Relaxed point defects in YAl2N3 (Cmc21)

Each is one defect in a periodic cell, named by the atoms that it adds and removes. Nearby atoms may have rearranged, and its site needn't be the most stable one. Unless it was free, the lattice is the bulk crystal's, which may come from another functional.

One interstitial Li atom (Al64LiN96Y32, charge +1), relaxed in r2SCAN:
193
Lattice="-10.1261 0 -10.2523 10.1261 0 -10.2523 -10.1261 -11.4745 0" pbc="T T T"
N -8.163 -9.38 -19.938
Al -8.351 -9.548 -18.07
Al -6.846 -6.681 -18.073
Al -1.804 -3.799 -18.059
Y -5.098 -3.944 -17.977
Y 0.006 -1.11 -17.945
N -10.125 -10.265 -17.794
N -5.069 -7.382 -17.793
N -7.03 -10.682 -17.384
N -8.164 -7.81 -17.376
N -7.039 -4.94 -17.38
N -3.152 -4.905 -17.359
N -1.975 -2.06 -17.36
Al -13.384 -10.494 -15.497
Al -6.844 -10.526 -15.512
Al -8.349 -7.657 -15.508
Al -6.862 -4.813 -15.525
Al -3.325 -4.742 -15.492
Al -1.742 -1.904 -15.495
Al 1.788 -1.921 -15.516
Y -4.921 -1.637 -15.48
Y -10.128 -10.36 -15.369
Y -5.056 -7.513 -15.376
Y -0.005 -4.62 -15.373
N -5.068 -9.821 -15.228
N -10.122 -6.945 -15.218
N -5.135 -3.965 -15.158
N 0.022 -1.212 -15.23
N -12.088 -9.368 -14.797
N -8.161 -9.393 -14.817
N -7.017 -6.532 -14.822
N -3.115 -6.486 -14.807
N -8.194 -3.659 -14.802
N 1.968 -3.66 -14.827
N -1.983 -3.639 -14.802
N 3.102 -0.788 -14.822
N -3.016 -0.743 -14.778
Li -6.706 -2.781 -14.068
Al 1.783 -3.802 -12.958
Al 3.286 -0.936 -12.953
Al -1.779 -9.55 -12.944
Al -11.904 -9.542 -12.931
Al -8.342 -9.539 -12.947
Al -6.825 -6.665 -12.95
Al -3.267 -6.695 -12.937
Al -8.425 -3.864 -12.892
Al -1.745 -3.809 -12.938
Al -6.822 -0.852 -12.881
Al -3.28 -0.937 -12.925
Y -15.166 -9.683 -12.788
Y -5.06 -9.701 -12.807
Y -10.134 -6.863 -12.797
Y -0.007 -6.828 -12.806
Y -0.004 -1.091 -12.8
N -10.123 -10.236 -12.661
N -5.051 -7.367 -12.655
N 0.017 -4.506 -12.68
Y -4.925 -4.01 -12.706
N -5.075 -1.656 -12.658
N 5.065 -1.642 -12.676
N -10.156 -4.541 -12.626
N -7.025 -10.673 -12.257
N -3.097 -10.677 -12.254
N -8.145 -7.797 -12.252
N -6.996 -4.907 -12.284
N 3.095 -4.935 -12.258
N -8.123 -2.085 -12.294
N 1.965 -2.065 -12.26
N -13.217 -10.678 -12.231
N -17.152 -10.626 -12.237
N -12.11 -7.806 -12.235
N -1.96 -7.824 -12.244
N -3.004 -4.982 -12.205
N -1.976 -2.084 -12.236
Al -16.962 -10.501 -10.364
Al -13.409 -10.513 -10.366
Al -6.839 -10.519 -10.389
Al -3.276 -10.511 -10.388
Al -8.336 -7.65 -10.38
Al -1.77 -7.655 -10.378
Al -11.912 -7.642 -10.367
Al 1.778 -7.645 -10.386
Al -13.423 -4.766 -10.382
Al -6.831 -4.784 -10.397
Al 3.279 -4.777 -10.393
Al -8.338 -1.925 -10.403
Al -1.773 -1.911 -10.373
Al 1.777 -1.91 -10.39
Al -3.244 -4.802 -10.34
Y 0.003 -4.619 -10.256
Y 5.073 -1.731 -10.262
Y 0.003 -10.36 -10.248
Y -10.127 -10.332 -10.244
Y -15.183 -7.475 -10.237
Y -5.051 -7.497 -10.236
Y -10.153 -4.637 -10.203
Y -5.051 -1.747 -10.217
N -15.187 -9.804 -10.093
N -5.058 -9.823 -10.103
N -10.123 -6.961 -10.097
N 0.002 -6.938 -10.109
N -5.036 -4.088 -10.13
N 5.051 -4.06 -10.11
N -10.109 -1.216 -10.131
N 0.001 -1.19 -10.115
N -12.101 -9.375 -9.675
N -8.146 -9.387 -9.681
N -1.959 -9.389 -9.683
N -13.219 -6.495 -9.672
N -7.016 -6.516 -9.694
N -3.084 -6.535 -9.664
N 3.096 -6.514 -9.69
N -8.159 -3.662 -9.708
N -12.111 -3.635 -9.677
N -1.951 -3.645 -9.668
N 1.961 -3.649 -9.69
N -7.029 -0.781 -9.706
N -3.086 -0.776 -9.677
N 3.097 -0.782 -9.7
N 7.055 -0.771 -9.702
Al 6.866 -0.925 -7.851
Al -8.343 -9.552 -7.812
Al -11.914 -9.53 -7.812
Al -1.773 -9.549 -7.816
Al -13.425 -6.654 -7.806
Al -6.836 -6.685 -7.821
Al -3.28 -6.689 -7.801
Al -8.35 -3.816 -7.829
Al -1.773 -3.809 -7.807
Al 1.761 -3.813 -7.826
Al -6.842 -0.943 -7.828
Al -3.282 -0.937 -7.812
Al 3.275 -0.942 -7.839
Y -15.189 -9.707 -7.678
Y -5.071 -9.724 -7.686
Y -10.12 -6.859 -7.672
Y -0.001 -6.847 -7.696
Y -5.062 -3.979 -7.678
Y -0.018 -1.081 -7.706
N -10.143 -4.521 -7.551
N -5.062 -1.651 -7.56
N 5.074 -1.621 -7.584
N -10.131 -10.232 -7.542
N -5.06 -7.398 -7.532
N -0.002 -4.526 -7.53
N -13.221 -10.674 -7.118
N -7.039 -10.701 -7.105
N -3.096 -10.677 -7.115
N -12.107 -7.788 -7.114
N -8.148 -7.818 -7.12
N -1.959 -7.816 -7.112
N -7.033 -4.947 -7.134
N -3.093 -4.944 -7.122
N -8.157 -2.079 -7.138
N -1.965 -2.07 -7.119
N 1.951 -2.071 -7.146
Al -13.416 -10.516 -5.252
Al -8.339 -7.663 -5.252
Al -6.84 -4.791 -5.265
Al -3.291 -4.78 -5.254
Al -1.778 -1.91 -5.255
Al 1.724 -1.901 -5.301
Al -6.842 -10.562 -5.238
Al -11.916 -7.629 -5.248
Al -1.773 -7.643 -5.248
Y -10.146 -10.332 -5.126
Y -5.06 -7.511 -5.117
Y -0.025 -4.644 -5.132
Y -5.058 -1.747 -5.126
N -5.061 -9.864 -4.96
N -10.123 -6.951 -4.978
N -5.066 -4.071 -4.994
N -0.007 -1.181 -4.987
N -12.113 -9.368 -4.556
N -8.153 -9.414 -4.561
N -7.018 -6.53 -4.566
N -3.1 -6.516 -4.559
N -1.966 -3.65 -4.558
N -3.091 -0.778 -4.563
N 3.133 -0.877 -4.54
Al -8.359 -9.528 -2.694
Al -6.842 -6.673 -2.695
Al -3.291 -6.669 -2.688
Al -1.79 -3.809 -2.687
Al -3.284 -0.938 -2.698
Y -5.071 -3.964 -2.57
Y 0.003 -1.097 -2.567
N -10.126 -10.257 -2.42
N -5.065 -7.378 -2.411
N -8.169 -7.796 -2.005
N -3.11 -4.932 -1.996
N -1.961 -2.068 -2.008
Al -1.766 -1.911 -0.143
